Relaxed structures from a DFT study of a free-standing (201) film of 8 cation layers cut from antipolar orthorhombic (Pbca) ZrO2; indexed on a 10.1 × 5.3 × 5.1 Å cell, with 3 H2O taken up on each face per 75 Å² cell

They can include metastable forms, forms that only their symmetry keeps from distorting, and reference structures, such as a clean host or a free molecule. Many lattices were held, and may come from another functional. Learned potentials proposed many of the starting structures, and made any amorphous part.

A film (12 H, 70 O and 32 Zr atoms), relaxed in r2SCAN+rVV10:
114
Lattice="5.2627 0 0 0 14.3113 0 0 0 31.5" pbc="T T F"
H 2.899 7.537 7.024
H 3.162 5.416 7.71
O 2.65 6.957 7.747
O 3.456 4.469 7.897
H 4.45 4.412 7.984
H 0.277 2.939 8.277
O 0.676 3.811 8.422
O 3.131 12.616 8.695
H 4.881 6.495 8.838
H 5.121 12.193 8.799
O 3.821 1.948 9.288
O 3.767 9.349 9.292
O 1.227 9.129 9.436
O 0.576 11.995 9.422
Zr 2.397 3.459 9.533
Zr 2.867 0.09 9.593
Zr 2.478 10.9 9.605
O 1.367 1.567 9.669
O 4.585 6.651 9.742
Zr 2.515 7.566 9.711
O 1.914 5.619 10.081
O 4.577 14.245 10.68
O 4.044 3.9 11.004
Zr 5.079 9.247 10.963
Zr 5.103 1.971 11.068
O 3.886 11.115 11.147
O 1.996 13.657 11.231
Zr 0.244 5.451 11.278
O 1.302 3.539 11.388
O 1.387 10.738 11.451
Zr 0.186 12.586 11.489
O 3.414 8.152 11.555
O 0.904 7.559 11.695
O 3.313 1.803 12.323
O 3.907 5.738 12.821
O 0.664 1.212 12.876
Zr 2.855 3.817 12.921
O 4.012 12.865 13.007
O 1.36 5.436 13.126
Zr 2.839 10.979 13.06
Zr 2.462 0.134 13.182
Zr 2.472 7.307 13.158
O 4.652 9.934 13.254
O 1.279 12.509 13.328
O 1.985 9.318 13.853
O 4.614 3.627 14.068
O 1.977 3.059 14.613
Zr 5.086 5.647 14.724
O 4.022 7.544 14.663
O 3.896 0.365 14.753
Zr 0.18 1.923 14.859
Zr 0.171 9.133 14.932
Zr 5.091 12.806 14.877
O 1.376 0.05 15.042
O 1.255 7.222 14.977
O 3.301 11.665 15.095
O 0.652 11.119 15.698
O 3.283 5.431 15.804
O 0.67 4.884 16.407
O 4.007 2.188 16.461
O 3.887 9.328 16.525
Zr 2.812 0.316 16.643
Zr 2.46 3.744 16.625
Zr 2.802 7.417 16.569
O 1.264 1.873 16.749
O 1.391 9.006 16.838
Zr 2.455 10.902 16.779
O 4.608 13.49 16.889
O 1.983 12.923 17.434
O 4.617 7.231 17.648
O 3.911 4.041 18.174
O 2.021 6.615 18.247
Zr 5.093 2.104 18.321
Zr 5.103 9.242 18.344
Zr 0.208 5.571 18.441
O 3.992 11.113 18.376
O 1.381 3.685 18.495
O 3.295 1.026 18.626
Zr 0.224 12.732 18.582
O 1.276 10.812 18.681
O 0.682 0.435 19.178
O 3.536 8.99 19.807
O 0.783 8.398 19.947
Zr 2.817 3.964 20.012
O 4.018 5.812 20.051
O 3.933 13.01 20.113
Zr 2.876 11.098 20.224
O 4.627 2.893 20.272
Zr 2.471 0.267 20.434
O 1.254 5.435 20.355
Zr 2.448 7.302 20.541
O 1.413 12.649 20.498
O 1.945 2.305 20.821
O 4.546 10.93 21.421
O 3.999 0.671 21.833
Zr 5.147 8.983 21.79
O 1.954 9.897 21.759
Zr 0.236 2.149 21.91
Zr 5.109 5.65 21.896
Zr 5.029 13.091 21.968
O 3.207 4.554 22.08
O 3.859 7.421 22.067
O 1.19 0.291 22.214
O 1.136 7.2 22.211
H 2.49 4.357 22.703
H 2.248 10.055 22.663
O 0.499 3.934 22.807
O 3.307 12.739 23.079
H 2.909 13.611 23.224
H 1.819 12.138 23.516
O 0.825 12.08 23.603
O 0.024 9.592 23.755
H 0.532 11.133 23.791
H 0.276 9.012 24.476

A film (12 H, 70 O and 32 Zr atoms), relaxed in r2SCAN+rVV10:
114
Lattice="5.2627 0 0 0 14.3113 0 0 0 31.8" pbc="T T F"
H 2.768 7.418 7.022
H 1.96 0.782 7.216
O 2.347 0.073 7.735
H 2.342 5.13 7.772
O 2.527 7.022 7.859
H 2.986 12.669 8.044
O 2.363 4.201 8.06
O 3.326 12.397 8.916
H 5.176 12.081 9.02
H 4.98 6.363 9.093
O 3.861 2.048 9.613
O 3.802 9.281 9.556
O 0.675 11.956 9.614
Zr 2.809 0.286 9.683
Zr 2.597 7.502 9.798
O 1.229 9.028 9.803
O 1.363 1.793 9.918
Zr 2.489 3.543 9.882
Zr 2.444 10.751 9.933
O 4.563 6.505 9.95
O 1.861 5.677 10.392
O 4.58 14.273 10.83
O 4.052 3.953 11.304
Zr 5.045 9.204 11.328
Zr 5.11 1.991 11.353
O 3.881 11.103 11.386
O 1.97 13.737 11.378
Zr 0.192 12.653 11.645
O 1.271 3.612 11.708
Zr 0.219 5.498 11.654
O 1.365 10.724 11.739
O 3.318 8.098 11.768
O 0.726 7.553 12.184
O 3.296 1.842 12.577
O 0.656 1.231 13.138
Zr 2.832 3.824 13.249
O 3.883 5.73 13.154
O 4.013 12.886 13.205
Zr 2.827 11.006 13.316
Zr 2.46 0.147 13.377
Zr 2.454 7.322 13.439
O 1.364 5.438 13.477
O 4.609 9.894 13.49
O 1.276 12.562 13.512
O 1.981 9.337 14.126
O 4.613 3.633 14.37
O 1.976 3.066 14.931
O 3.892 0.392 14.975
Zr 5.073 5.656 15.048
O 4.001 7.535 14.954
Zr 0.179 1.93 15.15
Zr 5.096 12.838 15.074
Zr 0.159 9.131 15.19
O 1.382 0.068 15.275
O 1.242 7.232 15.286
O 3.301 11.701 15.313
O 0.653 11.145 15.888
O 3.28 5.428 16.149
O 4.008 2.201 16.745
O 0.662 4.874 16.732
O 3.878 9.34 16.752
Zr 2.809 0.331 16.867
Zr 2.794 7.449 16.851
O 1.257 1.872 17.049
Zr 2.458 3.739 16.96
Zr 2.448 10.915 16.995
O 1.372 9.038 17.086
O 4.614 13.522 17.1
O 1.983 12.946 17.653
O 4.612 7.233 17.922
O 3.903 4.01 18.53
O 1.985 6.67 18.541
Zr 5.083 2.108 18.631
Zr 5.096 9.256 18.613
O 4.004 11.144 18.555
Zr 0.2 5.576 18.732
O 1.376 3.683 18.837
Zr 0.203 12.751 18.776
O 3.279 1.026 18.882
O 1.262 10.858 18.885
O 0.657 0.426 19.459
O 3.349 9.036 19.827
O 3.994 5.829 20.335
O 0.695 8.483 20.26
O 3.904 12.968 20.308
Zr 2.817 3.929 20.384
Zr 2.864 11.071 20.394
O 4.594 2.79 20.632
Zr 2.472 0.285 20.67
O 1.275 5.492 20.653
Zr 2.415 7.401 20.712
O 1.432 12.643 20.74
O 1.97 2.301 21.204
O 4.521 10.918 21.632
O 3.978 0.434 22.1
Zr 5.088 5.829 22.116
O 1.959 10.077 22.109
Zr 5.115 13.036 22.115
O 3.863 7.556 22.229
Zr 0.136 2.02 22.323
Zr 5.249 9.075 22.333
O 1.195 0.245 22.461
O 3.345 4.554 22.491
O 1.18 7.306 22.491
H 2.439 10.141 22.945
O 0.698 4.104 23.004
H 1.663 4.281 23.017
H 3.558 3.826 23.141
O 4.187 2.445 23.921
O 4.907 12.426 24.014
H 3.523 1.759 24.05
O 5.04 9.671 24.163
H 4.997 10.613 24.412
H 5.035 12.993 24.778

A film (12 H, 70 O and 32 Zr atoms), relaxed in r2SCAN+rVV10:
114
Lattice="5.2627 0 0 0 14.3113 0 0 0 31.7" pbc="T T F"
H 2.717 7.404 6.982
H 1.972 0.772 7.184
O 2.355 0.062 7.705
H 2.316 5.115 7.743
O 2.508 7.005 7.826
O 2.33 4.186 8.033
H 2.99 12.655 8.015
O 3.328 12.384 8.888
H 5.177 12.068 8.992
H 4.997 6.362 9.063
O 3.804 9.269 9.524
O 3.861 2.038 9.581
O 0.677 11.945 9.584
Zr 2.811 0.274 9.654
Zr 2.602 7.49 9.762
O 1.232 9.014 9.776
O 1.365 1.779 9.891
Zr 2.487 3.53 9.853
O 4.567 6.491 9.916
Zr 2.445 10.739 9.904
O 1.867 5.67 10.37
O 4.582 14.262 10.799
Zr 5.11 1.979 11.323
O 4.052 3.942 11.274
Zr 5.046 9.192 11.301
O 1.972 13.724 11.349
O 3.882 11.092 11.356
Zr 0.219 5.487 11.624
Zr 0.193 12.642 11.616
O 1.271 3.6 11.677
O 3.317 8.089 11.737
O 1.365 10.712 11.71
O 0.722 7.542 12.16
O 3.295 1.83 12.544
O 0.655 1.218 13.109
O 3.884 5.719 13.124
Zr 2.833 3.812 13.217
O 4.014 12.876 13.174
Zr 2.46 0.136 13.348
Zr 2.828 10.994 13.286
O 1.365 5.425 13.447
Zr 2.454 7.31 13.408
O 4.61 9.884 13.46
O 1.276 12.551 13.482
O 1.981 9.326 14.096
O 4.614 3.621 14.339
O 3.892 0.382 14.946
O 1.979 3.049 14.899
O 4 7.525 14.924
Zr 5.072 5.645 15.017
Zr 5.095 12.828 15.043
Zr 0.181 1.919 15.123
O 1.383 0.057 15.247
Zr 0.16 9.118 15.16
O 1.242 7.22 15.254
O 3.301 11.692 15.282
O 0.652 11.135 15.858
O 3.279 5.417 16.118
O 4.011 2.188 16.719
O 0.664 4.859 16.695
O 3.875 9.331 16.721
Zr 2.811 0.324 16.838
Zr 2.793 7.436 16.821
Zr 2.459 3.725 16.93
O 1.257 1.86 17.022
Zr 2.446 10.904 16.962
O 1.371 9.026 17.053
O 4.611 13.51 17.07
O 1.984 12.937 17.626
O 4.613 7.224 17.88
O 3.903 4 18.494
O 1.979 6.661 18.515
O 4.003 11.13 18.53
Zr 5.086 2.106 18.614
Zr 5.094 9.241 18.578
Zr 0.195 5.56 18.694
Zr 0.206 12.737 18.742
O 1.377 3.673 18.804
O 1.261 10.84 18.847
O 3.28 1.027 18.859
O 0.658 0.414 19.432
O 3.351 9.018 19.807
O 0.696 8.475 20.228
O 3.993 5.836 20.268
O 3.899 12.96 20.284
Zr 2.819 3.915 20.358
Zr 2.859 11.053 20.36
Zr 2.474 0.266 20.635
O 4.593 2.814 20.623
O 1.248 5.463 20.625
Zr 2.407 7.374 20.677
O 1.424 12.616 20.691
O 1.949 2.288 21.184
O 4.511 10.91 21.61
O 3.992 0.451 22.078
Zr 5.066 5.822 22.074
O 1.951 10.066 22.079
Zr 5.118 13.02 22.077
O 3.858 7.539 22.201
Zr 0.169 1.971 22.31
Zr 5.242 9.063 22.293
O 1.22 0.191 22.396
O 3.307 4.6 22.394
O 1.166 7.289 22.454
H 2.423 10.14 22.918
H 2.541 4.49 22.985
O 0.689 4.152 23.081
H 0.313 3.906 23.946
O 4.964 12.414 23.985
O 5.053 9.65 24.131
O 4.923 2.156 24.256
H 5.024 10.593 24.377
H 4.257 1.603 24.67
H 5.218 12.981 24.718

A film (12 H, 70 O and 32 Zr atoms), relaxed in r2SCAN+rVV10:
114
Lattice="5.2627 0 0 0 14.3113 0 0 0 31.8" pbc="T T F"
H 2.769 7.396 7.017
H 1.961 0.769 7.22
O 2.345 0.06 7.74
H 2.332 5.117 7.775
O 2.524 7.008 7.857
H 2.985 12.655 8.05
O 2.349 4.189 8.066
O 3.325 12.385 8.923
H 5.175 12.068 9.025
H 4.982 6.349 9.093
O 3.859 2.036 9.615
O 3.801 9.269 9.559
O 0.674 11.943 9.618
Zr 2.808 0.273 9.687
Zr 2.598 7.489 9.795
O 1.229 9.014 9.808
O 1.362 1.78 9.923
Zr 2.486 3.53 9.886
Zr 2.442 10.738 9.938
O 4.563 6.492 9.95
O 1.861 5.667 10.398
O 4.58 14.261 10.833
O 4.05 3.941 11.306
Zr 5.044 9.191 11.333
Zr 5.108 1.979 11.355
O 3.879 11.091 11.391
O 1.969 13.724 11.382
O 1.269 3.6 11.711
Zr 0.217 5.487 11.657
O 1.363 10.711 11.744
Zr 0.191 12.64 11.65
O 3.315 8.084 11.769
O 0.721 7.54 12.192
O 3.294 1.83 12.578
O 0.654 1.219 13.141
O 3.882 5.718 13.157
O 4.012 12.874 13.208
Zr 2.831 3.812 13.25
Zr 2.825 10.993 13.32
Zr 2.459 0.135 13.38
Zr 2.452 7.31 13.441
O 1.363 5.425 13.48
O 4.608 9.881 13.493
O 1.275 12.55 13.515
O 1.98 9.324 14.129
O 4.612 3.622 14.372
O 1.975 3.054 14.933
O 3.891 0.38 14.978
O 4 7.523 14.957
Zr 5.071 5.644 15.051
Zr 5.095 12.826 15.077
Zr 0.178 1.918 15.152
Zr 0.158 9.118 15.193
O 1.381 0.057 15.277
O 1.241 7.219 15.29
O 3.3 11.689 15.316
O 0.652 11.133 15.89
O 3.279 5.416 16.152
O 4.007 2.189 16.748
O 0.661 4.861 16.735
O 3.876 9.328 16.754
Zr 2.808 0.319 16.87
Zr 2.793 7.437 16.854
Zr 2.457 3.727 16.963
Zr 2.446 10.904 16.998
O 1.256 1.86 17.051
O 1.37 9.026 17.089
O 4.612 13.509 17.103
O 1.981 12.934 17.656
O 4.61 7.221 17.924
O 3.902 3.999 18.533
O 1.983 6.658 18.544
Zr 5.082 2.097 18.634
Zr 5.094 9.244 18.616
O 4.002 11.132 18.558
Zr 0.199 5.564 18.734
O 1.375 3.671 18.84
Zr 0.202 12.738 18.779
O 3.277 1.014 18.885
O 1.26 10.846 18.888
O 0.655 0.413 19.462
O 3.347 9.024 19.83
O 3.992 5.817 20.338
O 0.693 8.471 20.263
O 3.903 12.956 20.311
Zr 2.816 3.917 20.387
Zr 2.862 11.059 20.396
O 4.592 2.777 20.635
Zr 2.47 0.272 20.672
O 1.273 5.481 20.655
Zr 2.413 7.389 20.715
O 1.43 12.63 20.743
O 1.968 2.288 21.206
O 4.518 10.906 21.636
O 3.976 0.421 22.104
Zr 5.086 5.817 22.119
O 1.956 10.065 22.111
Zr 5.114 13.024 22.119
O 3.861 7.544 22.231
Zr 0.135 2.007 22.325
Zr 5.247 9.062 22.336
O 1.194 0.232 22.465
O 3.344 4.541 22.494
O 1.177 7.294 22.494
H 2.434 10.13 22.948
O 0.696 4.091 23.007
H 1.662 4.268 23.019
H 3.556 3.813 23.144
O 4.187 2.432 23.926
O 4.914 12.412 24.018
H 3.524 1.745 24.054
O 5.042 9.658 24.167
H 5.001 10.6 24.414
H 5.05 12.977 24.783

A film (12 H, 70 O and 32 Zr atoms), relaxed in r2SCAN+rVV10:
114
Lattice="5.2627 0 0 0 14.3113 0 0 0 31.8" pbc="T T F"
H 2.655 7.395 7.007
H 2.328 5.115 7.785
H 0.91 0.462 7.942
O 2.493 6.995 7.862
O 2.348 4.188 8.082
O 1.545 14.073 8.133
H 0.918 12.726 8.911
H 4.296 12.262 9.034
O 3.33 12.437 9.04
H 5.002 6.364 9.113
O 3.827 1.977 9.599
O 3.807 9.253 9.564
O 0.708 11.991 9.558
Zr 2.758 0.221 9.718
Zr 2.599 7.479 9.793
O 1.226 8.995 9.824
O 1.337 1.798 9.938
Zr 2.484 3.514 9.892
Zr 2.456 10.731 9.94
O 4.564 6.482 9.964
O 1.864 5.662 10.421
O 4.591 14.244 10.855
O 4.052 3.913 11.302
Zr 5.043 9.162 11.343
Zr 5.1 1.958 11.361
O 3.898 11.063 11.404
O 1.96 13.755 11.415
O 1.269 3.591 11.729
Zr 0.216 5.468 11.667
O 1.355 10.718 11.718
Zr 0.181 12.626 11.666
O 3.303 8.08 11.781
O 0.708 7.523 12.22
O 3.287 1.818 12.597
O 0.646 1.218 13.161
O 3.876 5.701 13.161
O 4.004 12.865 13.217
Zr 2.822 3.798 13.26
Zr 2.824 10.978 13.324
Zr 2.45 0.134 13.41
Zr 2.448 7.294 13.448
O 1.357 5.411 13.497
O 4.607 9.875 13.508
O 1.269 12.54 13.52
O 1.973 9.317 14.129
O 4.605 3.613 14.388
O 1.971 3.042 14.947
O 3.885 0.369 14.996
O 3.994 7.512 14.965
Zr 5.066 5.634 15.06
Zr 5.087 12.813 15.088
Zr 0.171 1.913 15.165
Zr 0.155 9.105 15.204
O 1.371 0.043 15.296
O 1.238 7.211 15.3
O 3.292 11.675 15.321
O 0.646 11.123 15.9
O 3.273 5.407 16.163
O 0.655 4.853 16.745
O 4 2.179 16.762
O 3.872 9.318 16.763
Zr 2.802 0.309 16.887
Zr 2.788 7.426 16.864
Zr 2.452 3.719 16.974
Zr 2.441 10.894 17.007
O 1.25 1.851 17.064
O 1.366 9.017 17.099
O 4.604 13.493 17.114
O 1.975 12.922 17.668
O 4.605 7.212 17.935
O 3.896 3.99 18.544
Zr 5.077 2.088 18.645
O 1.977 6.649 18.555
Zr 5.089 9.234 18.626
O 3.995 11.12 18.569
Zr 0.192 5.555 18.746
Zr 0.195 12.727 18.79
O 3.273 1.003 18.897
O 1.368 3.663 18.851
O 1.254 10.835 18.899
O 0.65 0.403 19.471
O 3.343 9.013 19.844
O 3.985 5.808 20.349
O 0.686 8.461 20.273
O 3.896 12.946 20.321
Zr 2.809 3.908 20.398
Zr 2.856 11.049 20.408
O 4.586 2.768 20.646
Zr 2.464 0.263 20.684
O 1.266 5.471 20.667
Zr 2.406 7.379 20.727
O 1.424 12.62 20.755
O 1.961 2.278 21.215
O 4.511 10.898 21.648
O 3.97 0.411 22.115
Zr 5.079 5.806 22.131
O 1.95 10.051 22.12
Zr 5.108 13.014 22.129
O 3.852 7.532 22.246
Zr 0.127 1.998 22.336
Zr 5.237 9.051 22.344
O 1.187 0.223 22.474
O 3.335 4.531 22.505
O 1.169 7.283 22.505
O 0.689 4.08 23.018
H 1.654 4.258 23.029
H 2.425 10.118 22.958
H 3.547 3.803 23.154
O 4.176 2.423 23.933
O 4.916 12.403 24.029
H 3.513 1.736 24.063
O 5.036 9.65 24.174
H 4.998 10.592 24.422
H 5.061 12.968 24.793
